Relaxed structures from a DFT study of these cases:
- W on Ga's site with added H near the interface of amorphous HfO2 on amorphous InGa3Zn2O8
- W on Ga's site near the interface of amorphous HfO2 on amorphous InGa3Zn2O8

They can include metastable forms and reference structures, such as a clean host or a free molecule. Learned potentials proposed many of the starting structures, and made any amorphous part.

A periodic cell (Ga29Hf40In10O160WZn20, charge +4, net moment 1 μB), relaxed in r2SCAN:
260
Lattice="11 0 0 0 11 0 0 0 25.96" pbc="T T T"
O 6.252 8.404 0.013
Ga 0.858 4.908 0.136
O 0.622 1.432 0.497
Ga 1.825 9.392 0.547
O 4.362 10.936 0.655
O 4.515 5.721 0.793
Zn 4.858 1.835 0.915
O 0.469 8.155 0.888
O 3.431 8.445 0.947
In 9.723 2.43 1.049
O 10.283 5.86 0.951
O 7.724 9.95 1.31
O 1.834 5.617 1.609
Zn 7.31 0.822 1.709
O 7.201 5.812 1.683
Zn 7.101 7.94 1.738
In 9.822 9.801 1.794
Zn 5.698 4.547 2.001
O 1.095 10.396 1.952
O 3.23 1.981 2.079
Ga 4.541 9.754 2.104
Ga 1.457 1.316 2.185
O 6.231 2.622 2.151
Zn 2.695 3.863 2.187
Ga 0.514 6.824 2.275
O 9.038 7.775 2.302
O 9.383 0.852 2.467
Ga 8.931 5.59 2.474
In 3.494 6.785 2.48
O 0.858 3.149 2.592
O 9.01 3.702 2.565
O 5.296 8.056 2.879
O 5.812 0.052 2.982
O 4.07 4.754 3.34
O 1.733 7.831 3.26
O 3.394 10.172 3.506
Zn 4.114 1.056 3.631
Zn 7.59 2.889 3.563
O 10.614 5.838 3.586
Ga 1.54 9.672 3.699
Ga 0.262 4.153 4.008
O 10.367 9.593 3.992
O 1.185 0.739 4.072
O 8.153 6.052 4.213
In 9.106 7.911 4.435
In 10.099 0.777 4.477
Ga 6.772 10.615 4.456
Ga 5.589 7.788 4.721
O 3.666 6.853 4.838
O 7.17 8.869 4.755
O 8.048 0.928 4.934
O 10.337 2.991 5.115
O 6.727 3.526 5.12
Ga 3.522 4.963 5.116
O 3.643 2.049 5.179
O 1.661 4.738 5.25
Ga 7.348 5.161 5.548
O 1.719 9.405 5.613
O 6.059 6.423 5.848
O 5.861 0.243 5.954
In 1.991 1.052 5.982
Zn 5.161 2.774 6.037
Ga 2.843 8.043 5.97
O 9.834 7.753 6.439
O 4.62 8.633 6.373
O 10.74 0.212 6.5
Zn 0.024 9.268 6.563
Ga 7.509 1.051 6.741
O 4.226 4.448 6.776
Zn 1.2 5.675 6.839
Ga 10.58 3.11 6.905
Ga 4.763 10.333 7.075
O 8.295 5.143 7.188
O 1.129 2.284 7.419
O 3.109 0.03 7.465
Zn 5.418 7.111 7.481
O 2.052 7.247 7.484
O 9.111 2.168 7.573
O 6.348 2.28 7.556
Ga 8.861 6.839 7.681
O 8.28 10.662 7.787
O 10.949 4.668 7.911
Ga 9.96 0.44 8.209
O 7.252 7.61 8.267
In 7.786 3.554 8.557
Ga 4.469 4.502 8.632
O 5.731 10.369 8.619
O 0.39 9.853 8.675
Ga 7.359 9.406 8.863
Ga 2.208 10.364 8.932
O 4.341 6.416 8.964
Zn 5.545 1.407 9.123
Zn 1.865 2.651 9.09
O 3.833 2.868 9.222
O 10.11 6.851 9.165
Ga 2.606 7.251 9.352
O 6.193 4.625 9.466
O 3.387 9.05 9.501
W 10.774 5.213 9.836
O 1.794 5.51 9.773
O 9.918 0.898 10.031
O 9.269 4.2 10.007
O 2.022 0.815 10.071
O 7.247 2.043 10.051
Ga 10.684 8.771 10.083
O 8.898 9.257 10.071
In 6.305 6.586 10.277
O 0.719 3.441 10.527
O 6.371 8.785 10.482
O 1.25 7.898 10.599
Ga 4.781 9.777 10.643
O 4.991 0.617 10.792
Ga 8.346 0.854 11.011
Zn 0.505 0.44 11.162
O 8.155 6.853 11.241
In 3.51 1.871 11.301
Zn 6.879 3.188 11.53
O 10.832 5.562 11.608
O 3.538 3.923 11.708
Ga 1.881 4.718 11.657
Ga 7.934 8.772 11.659
O 4.963 6.648 11.848
O 0.027 9.62 11.889
In 10.117 3.105 12.197
O 7.768 10.596 12.232
O 4.437 9.349 12.374
O 8.254 2.079 12.463
Ga 1.086 8.052 12.515
Ga 4.67 5.054 12.587
O 10.898 1.265 12.787
O 2.044 6.282 12.827
O 2.74 0.903 12.932
O 6.194 4.117 12.918
O 1.141 3.7 13.168
O 7.524 7.932 13.246
Zn 5.59 8.022 13.179
O 10.565 7.451 13.491
Zn 10.304 10.396 13.5
Zn 3.429 10.175 13.69
O 9.605 4.299 13.792
Hf 0.173 5.58 13.925
Hf 7.342 0.771 14.145
Hf 1.459 1.857 14.141
O 2.07 8.599 14.058
O 4.297 5.244 14.411
Zn 8.829 7.304 14.577
O 5.648 2.026 14.685
Hf 3.147 6.938 14.773
O 8.891 10.652 14.768
O 4.882 7.961 14.965
O 0.583 10.962 15.041
Hf 5.788 4.025 15.071
O 6.08 10.598 15.245
O 8.353 2.118 15.328
O 1.62 5.638 15.378
O 2.874 2.403 15.485
O 0.112 2.419 15.589
O 7.375 5.051 15.587
O 3.267 10.561 15.558
O 10.055 5.915 15.657
Hf 9.199 4.006 15.886
Hf 9.89 0.882 16.11
Hf 4.548 1 16.131
O 7.92 7.899 16.142
Hf 1.485 9.503 16.218
Hf 6.136 8.866 16.467
O 2.647 7.696 16.613
O 10.968 8.101 16.688
O 5.381 3.948 17.003
O 10.976 4.149 17.146
Hf 0.7 6.232 17.143
Hf 1.797 3.051 17.164
O 5.457 7.191 17.54
O 10.224 10.393 17.452
O 5.922 1.217 17.584
O 8.443 4.278 17.729
Hf 9.13 8.514 17.737
Hf 6.863 5.65 17.803
O 3.479 1.911 17.874
O 9.479 1.851 17.861
O 4.936 9.726 17.939
O 7.51 9.751 17.857
O 2.146 10.086 17.922
O 2.212 4.853 18.034
O 1.017 1.766 18.474
Hf 3.663 8.1 18.464
O 8.241 6.873 18.669
Hf 5.263 2.861 18.798
O 10.75 5.785 18.947
Hf 10.053 3.662 18.962
O 1.638 7.518 18.987
Hf 10.072 0.422 19.235
Hf 6.407 10.969 19.213
Hf 2.673 0.522 19.325
O 6.081 4.78 19.404
O 10.129 8.476 19.53
O 3.832 6.488 19.692
O 6.911 2.111 19.772
O 4.621 0.959 19.976
Hf 1.777 5.632 19.963
O 3.247 9.444 20.098
O 8.36 10.82 20.099
O 0.768 10.82 20.184
O 0.74 3.891 20.334
O 8.853 4.557 20.297
O 9.885 2.079 20.439
O 4.184 3.466 20.43
Hf 9.457 6.536 20.473
Hf 0.957 8.799 20.525
O 6.125 9.771 20.908
O 2.359 1.617 21.122
Hf 4.74 5.35 21.186
Hf 7.576 3.281 21.274
O 0.406 6.816 21.29
O 8.034 7.708 21.318
Hf 0.557 2.276 21.561
O 2.662 5.619 21.771
Hf 8.073 9.655 21.796
Hf 4.366 9.066 21.873
O 10.258 9.47 21.928
Hf 4.208 2.031 21.997
O 6.631 4.932 21.985
O 5.276 7.2 22.036
O 2.277 8.472 22.152
O 6.224 2.163 22.494
O 9.132 5.763 22.515
O 4.235 10.985 22.527
O 8.728 2.81 22.881
O 4.236 3.985 22.895
Hf 7.22 6.712 22.96
Hf 1.64 6.803 23.093
O 0.541 3.472 23.155
O 0.421 0.951 23.27
O 7.126 8.753 23.461
O 8.646 10.782 23.476
Hf 10.635 10.166 23.728
Hf 9.699 4.355 23.816
O 3.191 1.758 24.039
O 0.367 8.25 24.017
O 4.231 8.93 24.037
Hf 7.136 2.21 24.376
O 3.08 6.338 24.447
O 0.288 5.822 24.493
O 5.767 5.96 24.487
Hf 3.949 10.884 24.559
O 6.089 0.344 24.685
Hf 1.295 2.161 24.714
Hf 4.152 4.473 24.772
O 8.418 6.735 24.77
O 8.067 3.962 24.999
O 1.931 10.411 25.003
Hf 7.482 9.947 25.134
O 5.47 3.027 25.396
Hf 10.175 7.39 25.402
Hf 4.608 7.463 25.365
O 10.689 3.521 25.524
O 9.591 9.451 25.484
O 2.356 3.813 25.591
Zn 7.229 5.496 25.772
O 8.214 1.317 25.899

A periodic cell (Ga29Hf40In10O160WZn20, net moment 1 μB), relaxed in r2SCAN:
260
Lattice="11 0 0 0 11 0 0 0 25.96" pbc="T T T"
Ga 0.868 4.858 0.201
O 0.605 1.325 0.361
Ga 1.814 9.342 0.555
O 4.307 0.001 0.657
O 4.501 5.751 0.727
O 0.615 7.974 0.757
O 3.465 8.475 0.917
Zn 4.752 1.91 0.974
O 10.252 5.829 0.951
In 9.7 2.456 1.074
O 7.662 9.982 1.328
Zn 7.245 0.868 1.718
O 1.815 5.515 1.696
O 7.17 5.882 1.669
Zn 7.096 7.975 1.77
In 9.756 9.868 1.831
O 0.995 10.359 1.913
Ga 1.373 1.308 2.112
O 6.214 2.627 2.106
Zn 5.711 4.588 2.095
Ga 4.509 9.8 2.097
O 3.133 2.035 2.156
Ga 0.479 6.786 2.272
O 9.081 7.832 2.285
O 0.557 3.044 2.361
O 9.3 0.896 2.48
O 8.868 3.73 2.545
Ga 8.883 5.608 2.489
In 3.444 6.795 2.469
Zn 2.616 3.851 2.675
O 5.239 8.112 2.84
O 5.756 0.089 3.031
O 1.665 7.889 3.148
O 4.216 4.923 3.346
O 3.314 10.19 3.447
Zn 7.55 2.835 3.62
O 10.556 5.804 3.565
Zn 4.026 1.036 3.695
Ga 1.473 9.696 3.715
Ga 0.148 4.076 3.877
O 1.156 0.783 4.039
O 10.283 9.683 3.99
O 8.084 6.142 4.163
In 10.072 0.823 4.513
O 1.884 4.251 4.542
In 9.06 7.974 4.464
Ga 6.739 10.732 4.53
Ga 5.488 7.964 4.677
O 7.122 8.963 4.697
O 3.406 6.909 4.838
O 8.015 1.058 4.97
O 10.21 2.979 5.021
O 6.48 3.609 4.964
Ga 3.443 5.067 5.124
O 3.687 1.979 5.273
Ga 7.146 5.222 5.406
O 5.838 6.477 5.647
O 1.607 9.382 5.574
In 1.896 1.272 6.005
O 5.897 0.32 6.057
Ga 2.755 8.082 6.062
Zn 5.077 2.912 6.179
O 4.565 8.761 6.266
O 9.723 7.903 6.433
O 10.817 0.345 6.554
Zn 10.996 9.325 6.661
Ga 7.506 1.201 6.838
Ga 10.4 3.407 6.794
O 4.043 4.551 6.79
O 7.978 5.167 7.026
Ga 4.741 10.418 7.135
O 10.576 5.177 7.196
O 1.036 2.689 7.293
Zn 5.642 7.274 7.342
O 3.025 0.05 7.386
O 9.106 2.316 7.631
O 6.378 2.454 7.599
Ga 9.121 6.549 7.554
O 2.003 7.51 7.648
O 8.321 10.775 7.813
Zn 1.001 5.892 8.108
Ga 9.958 0.611 8.24
O 7.392 7.61 8.191
O 5.787 10.308 8.624
In 7.766 3.843 8.747
Ga 4.131 4.698 8.696
O 0.348 9.857 8.658
O 4.488 6.752 8.795
Ga 7.459 9.382 8.804
Ga 2.166 10.384 8.875
Zn 1.691 2.666 9.015
O 3.706 2.896 9.077
Zn 5.499 1.77 9.195
O 10.237 6.951 9.166
Ga 2.821 7.465 9.377
O 5.883 4.672 9.473
O 2.366 5.499 9.497
O 3.437 9.237 9.538
O 1.895 0.795 9.971
Ga 10.72 8.69 10.016
O 9.907 0.95 10.096
In 6.214 6.65 10.085
O 8.915 9.26 10.133
O 7.196 2.231 10.175
W 9.411 5.67 10.485
O 6.422 8.766 10.467
O 4.824 0.765 10.646
O 1.372 7.878 10.578
Ga 4.901 9.943 10.57
O 1.213 3.157 10.805
Ga 8.283 1.001 11.004
O 9.075 3.873 11.019
In 3.309 2.075 11.124
O 8.133 6.693 11.116
Zn 0.501 0.404 11.194
Ga 1.883 4.892 11.314
O 3.555 4.106 11.637
O 0.023 5.382 11.557
Ga 7.88 8.982 11.678
O 0.037 9.572 11.841
Zn 7.341 3.392 11.859
O 5.217 6.609 11.903
O 7.488 10.753 12.13
In 10.473 2.961 12.276
O 4.548 9.402 12.307
Ga 1.151 8.044 12.468
O 8.462 1.935 12.649
Ga 4.807 5.001 12.554
O 2.086 6.324 12.778
O 3.046 1.079 12.901
O 0.226 1.14 12.991
O 6.092 3.844 13.137
Zn 5.694 8.075 13.141
O 7.641 8.188 13.267
O 1.254 3.678 13.44
O 10.623 7.423 13.423
Zn 3.47 10.261 13.54
Zn 10.353 10.337 13.489
O 9.662 4.213 13.81
Hf 0.216 5.51 13.841
O 2.161 8.651 13.997
Hf 7.395 0.823 14.106
Hf 1.887 1.968 14.217
O 4.233 5.247 14.335
Zn 9.004 7.584 14.516
Hf 3.151 6.916 14.656
O 8.839 10.659 14.709
O 5.735 1.86 14.949
O 4.927 7.884 14.914
Hf 5.338 3.81 15.219
O 0.258 10.438 15.175
O 6.113 10.441 15.22
O 1.608 5.715 15.31
O 8.539 2.119 15.357
O 3.009 10.895 15.353
O 3.219 2.85 15.522
O 10.009 5.938 15.6
Hf 8.93 4.135 15.747
O 7.063 4.909 15.655
O 0.711 1.851 15.873
Hf 9.963 0.797 16.103
O 8.021 7.904 16.122
Hf 1.575 9.41 16.16
Hf 4.716 0.578 16.283
Hf 6.171 8.716 16.37
O 2.705 7.648 16.573
O 10.975 8.073 16.798
O 10.95 4.011 16.952
Hf 0.601 6.141 17.028
Hf 1.883 2.965 17.209
O 5.29 3.965 17.217
O 4.704 9.748 17.442
O 5.474 7.164 17.593
O 9.912 10.376 17.564
O 6.032 1.14 17.718
O 8.432 4.265 17.715
Hf 9.079 8.469 17.802
O 3.51 1.754 17.878
O 9.589 1.826 17.882
Hf 6.786 5.529 17.857
O 2.085 10.12 17.892
O 2.138 4.834 17.991
O 7.317 9.558 18.029
Hf 3.663 8.051 18.412
O 1.068 1.796 18.683
O 8.194 6.795 18.693
Hf 5.275 2.764 18.88
Hf 10.081 3.628 18.857
O 10.743 5.741 18.872
O 1.687 7.542 19.036
Hf 10.164 0.449 19.262
Hf 2.699 0.466 19.355
Hf 6.559 10.991 19.36
O 6.132 4.674 19.531
O 3.846 6.386 19.635
O 10.107 8.385 19.584
O 6.979 2.069 19.852
Hf 1.79 5.634 19.909
O 4.676 0.921 20.025
O 3.466 9.417 20.009
O 8.873 4.489 20.236
O 0.827 10.727 20.195
O 8.461 10.803 20.163
O 0.739 3.927 20.321
Hf 9.446 6.455 20.437
O 9.884 2.085 20.48
O 4.152 3.42 20.451
Hf 0.9 8.732 20.547
O 6.215 9.784 21.015
O 2.374 1.58 21.157
Hf 4.733 5.307 21.199
Hf 7.628 3.294 21.308
O 0.393 6.752 21.281
O 8.077 7.674 21.332
Hf 0.582 2.332 21.529
O 2.664 5.597 21.741
Hf 4.407 9.043 21.859
Hf 8.173 9.61 21.857
Hf 4.203 2.008 22.043
O 6.624 4.898 22.039
O 5.311 7.182 21.993
O 10.31 9.464 21.966
O 2.309 8.429 22.094
O 9.122 5.669 22.439
O 6.219 2.145 22.509
O 4.215 10.956 22.527
O 4.224 3.978 22.915
Hf 7.254 6.668 22.948
O 8.688 2.829 22.968
O 0.471 3.497 23.136
Hf 1.643 6.762 23.079
O 0.447 0.947 23.231
O 7.263 8.693 23.521
O 8.717 10.761 23.519
Hf 10.711 10.166 23.781
Hf 9.643 4.403 23.905
O 3.17 1.711 24.038
O 0.335 8.201 23.96
O 4.288 8.914 24.012
Hf 7.1 2.196 24.405
O 3.114 6.37 24.398
O 0.323 5.793 24.517
O 5.8 5.97 24.465
Hf 3.923 10.849 24.559
O 6.07 0.302 24.662
Hf 1.263 2.197 24.667
O 8.519 6.491 24.706
Hf 4.139 4.495 24.803
O 1.914 10.279 24.949
O 8.051 3.887 25.127
Hf 7.51 9.982 25.164
O 5.421 3.009 25.387
Hf 10.198 7.364 25.401
Hf 4.648 7.461 25.372
O 10.683 3.503 25.532
O 2.334 3.83 25.489
O 9.629 9.416 25.542
Zn 7.193 5.459 25.792
O 8.198 1.242 25.875
O 6.309 8.39 25.951

A periodic cell (Ga29Hf40In10O160WZn20, net moment 1 μB), relaxed in r2SCAN:
260
Lattice="11 0 0 0 11 0 0 0 25.96" pbc="T T T"
Ga 0.873 4.856 0.197
O 0.603 1.323 0.344
Ga 1.825 9.337 0.539
O 4.317 10.99 0.645
O 4.508 5.74 0.707
O 0.628 7.966 0.753
O 10.262 5.828 0.945
O 3.475 8.465 0.902
Zn 4.763 1.9 0.963
In 9.696 2.462 1.063
O 7.672 9.973 1.317
Zn 7.261 0.858 1.728
O 1.822 5.516 1.688
O 7.179 5.879 1.652
Zn 7.094 7.972 1.759
In 9.765 9.86 1.82
O 1.002 10.352 1.893
Ga 1.373 1.307 2.091
O 3.133 2.038 2.126
O 6.214 2.622 2.113
Zn 5.727 4.581 2.054
Ga 4.533 9.783 2.089
Ga 0.48 6.781 2.275
O 9.075 7.82 2.281
O 0.564 3.05 2.352
In 3.452 6.792 2.437
O 9.306 0.895 2.464
O 8.874 3.736 2.544
Ga 8.878 5.618 2.491
Zn 2.618 3.849 2.67
O 5.27 8.087 2.822
O 5.765 0.073 3.021
O 1.665 7.876 3.162
O 4.251 4.899 3.326
O 3.324 10.184 3.425
Zn 7.546 2.847 3.609
O 10.538 5.807 3.565
Zn 4.014 1.029 3.656
Ga 1.481 9.694 3.692
Ga 0.153 4.082 3.868
O 1.165 0.777 4.013
O 10.289 9.673 3.981
O 8.05 6.153 4.172
In 10.075 0.814 4.493
O 1.886 4.353 4.515
In 9.04 7.986 4.46
Ga 6.721 10.686 4.532
Ga 5.471 7.846 4.676
O 3.507 6.95 4.766
O 7.082 8.912 4.753
O 8.017 1.006 4.973
O 10.238 2.966 5.019
O 6.552 3.6 5.033
Ga 3.517 5.072 5.083
O 3.647 2.065 5.196
Ga 7.222 5.222 5.482
O 1.646 9.415 5.561
O 5.794 6.349 5.716
O 5.843 0.369 6.018
In 1.904 1.228 5.987
Ga 2.767 8.077 6.016
Zn 5.185 2.657 6.057
O 4.569 8.747 6.269
O 9.795 7.874 6.404
O 10.814 0.341 6.545
Zn 0.023 9.331 6.627
Ga 7.551 1.174 6.831
Ga 10.454 3.349 6.795
O 3.561 4.724 6.921
O 8.216 5.148 7.031
Ga 4.734 10.402 7.113
O 10.88 5.098 7.176
O 1.105 2.661 7.303
O 3.033 0.066 7.394
Ga 9.544 6.394 7.441
Zn 5.554 7.295 7.354
Zn 1.732 5.348 7.466
O 2.003 7.371 7.534
O 9.139 2.304 7.646
O 6.392 2.432 7.581
O 8.325 10.763 7.838
O 7.218 7.66 8.243
Ga 9.985 0.572 8.26
O 5.764 10.423 8.617
In 7.783 3.794 8.701
O 0.339 9.864 8.657
Ga 4.17 4.671 8.8
O 4.446 6.707 8.831
Ga 7.399 9.399 8.818
Ga 2.173 10.371 8.876
Zn 1.724 2.62 9.052
O 3.768 2.844 9.116
Zn 5.54 1.583 9.16
O 10.093 6.938 9.205
Ga 2.704 7.368 9.306
O 5.971 4.678 9.463
O 2.399 5.413 9.519
O 3.408 9.167 9.503
O 1.955 0.775 10.009
In 6.209 6.71 10.039
Ga 10.69 8.736 10.035
O 9.93 0.955 10.122
O 7.219 2.167 10.124
O 8.884 9.279 10.169
W 9.466 5.699 10.515
O 1.306 7.859 10.542
O 6.38 8.831 10.51
Ga 4.806 9.887 10.621
O 4.901 0.706 10.748
O 1.083 3.16 10.789
Ga 8.292 0.949 11.004
O 8.901 4.006 11.028
In 3.397 2.027 11.14
O 8.092 6.636 11.094
Zn 0.542 0.442 11.227
Ga 1.877 4.839 11.297
O 0.027 5.473 11.505
O 3.535 4.05 11.668
Ga 7.847 8.989 11.706
Zn 7.181 3.309 11.774
O 0.07 9.601 11.849
O 5.233 6.586 11.876
In 10.383 2.956 12.241
O 7.502 10.756 12.19
O 4.43 9.318 12.334
Ga 1.157 8.047 12.447
Ga 4.785 5.002 12.544
O 8.435 1.968 12.608
O 2.076 6.327 12.758
O 2.998 1.067 12.913
O 0.19 1.178 13.012
O 6.033 3.797 13.122
Zn 5.664 8.036 13.138
O 7.611 8.155 13.271
O 1.224 3.731 13.359
O 10.602 7.433 13.388
Zn 10.364 10.343 13.496
Zn 3.434 10.258 13.575
O 9.667 4.243 13.764
Hf 0.222 5.54 13.846
O 2.122 8.636 14.018
Hf 7.398 0.829 14.117
Hf 1.855 2.044 14.178
O 4.237 5.267 14.323
Zn 8.998 7.582 14.505
Hf 3.148 6.927 14.658
O 8.848 10.667 14.716
O 4.921 7.891 14.923
O 5.729 1.854 14.958
Hf 5.317 3.806 15.21
O 0.27 10.45 15.178
O 6.137 10.438 15.221
O 8.559 2.133 15.333
O 1.615 5.708 15.304
O 3.029 10.862 15.385
O 3.197 2.896 15.491
O 7.055 4.905 15.623
O 10.019 5.936 15.587
Hf 8.919 4.149 15.717
O 0.717 1.877 15.841
Hf 9.977 0.807 16.096
O 8.03 7.894 16.119
Hf 1.571 9.404 16.167
Hf 4.73 0.557 16.293
Hf 6.185 8.709 16.37
O 2.704 7.638 16.576
O 10.978 8.066 16.791
O 10.967 4.016 16.946
Hf 0.62 6.139 17.034
Hf 1.893 2.969 17.197
O 5.295 3.962 17.206
O 4.729 9.743 17.457
O 5.481 7.16 17.587
O 9.932 10.376 17.555
O 6.052 1.138 17.715
O 8.44 4.269 17.683
Hf 6.79 5.53 17.848
Hf 9.091 8.468 17.799
O 3.523 1.749 17.853
O 9.593 1.826 17.872
O 2.101 10.097 17.902
O 2.153 4.835 17.985
O 7.334 9.556 18.022
Hf 3.668 8.051 18.413
O 1.079 1.78 18.657
O 8.2 6.792 18.684
Hf 10.085 3.628 18.842
Hf 5.287 2.762 18.872
O 10.748 5.74 18.863
O 1.69 7.533 19.028
Hf 10.173 0.447 19.255
Hf 2.707 0.465 19.346
Hf 6.569 10.987 19.355
O 6.136 4.676 19.517
O 3.853 6.388 19.633
O 10.116 8.383 19.577
O 6.988 2.068 19.847
Hf 1.798 5.629 19.908
O 4.682 0.919 20.011
O 3.47 9.413 20.009
O 8.87 4.487 20.21
O 0.835 10.728 20.191
O 8.472 10.801 20.156
O 0.746 3.918 20.3
O 4.161 3.418 20.439
Hf 9.454 6.45 20.428
O 9.891 2.086 20.468
Hf 0.91 8.73 20.543
O 6.225 9.781 21.01
O 2.381 1.584 21.143
Hf 4.742 5.303 21.193
Hf 7.642 3.289 21.304
O 0.402 6.746 21.272
O 8.087 7.671 21.32
Hf 0.587 2.329 21.523
O 2.672 5.588 21.736
Hf 4.416 9.041 21.854
Hf 8.186 9.607 21.851
Hf 4.212 2.006 22.034
O 6.633 4.893 22.026
O 5.322 7.178 21.985
O 10.324 9.457 21.96
O 2.317 8.422 22.087
O 9.13 5.656 22.417
O 6.228 2.143 22.497
O 4.219 10.955 22.515
O 4.236 3.974 22.904
Hf 7.265 6.663 22.936
O 8.697 2.825 22.963
O 0.478 3.498 23.124
Hf 1.651 6.756 23.073
O 0.455 0.947 23.219
O 7.281 8.686 23.512
O 8.73 10.759 23.509
Hf 10.725 10.162 23.775
Hf 9.649 4.405 23.901
O 3.178 1.711 24.027
O 0.35 8.197 23.956
O 4.295 8.913 24
Hf 7.107 2.189 24.397
O 3.127 6.365 24.384
O 0.331 5.79 24.507
O 5.814 5.965 24.452
Hf 3.931 10.849 24.549
O 6.076 0.296 24.642
Hf 1.269 2.198 24.656
O 8.54 6.471 24.685
Hf 4.146 4.489 24.796
O 1.92 10.276 24.933
O 8.063 3.875 25.127
Hf 7.52 9.983 25.156
O 5.431 3.004 25.38
Hf 10.21 7.36 25.396
Hf 4.662 7.458 25.354
O 10.69 3.502 25.523
O 2.339 3.83 25.477
O 9.638 9.408 25.528
Zn 7.208 5.455 25.777
O 8.198 1.231 25.865
O 6.32 8.387 25.931
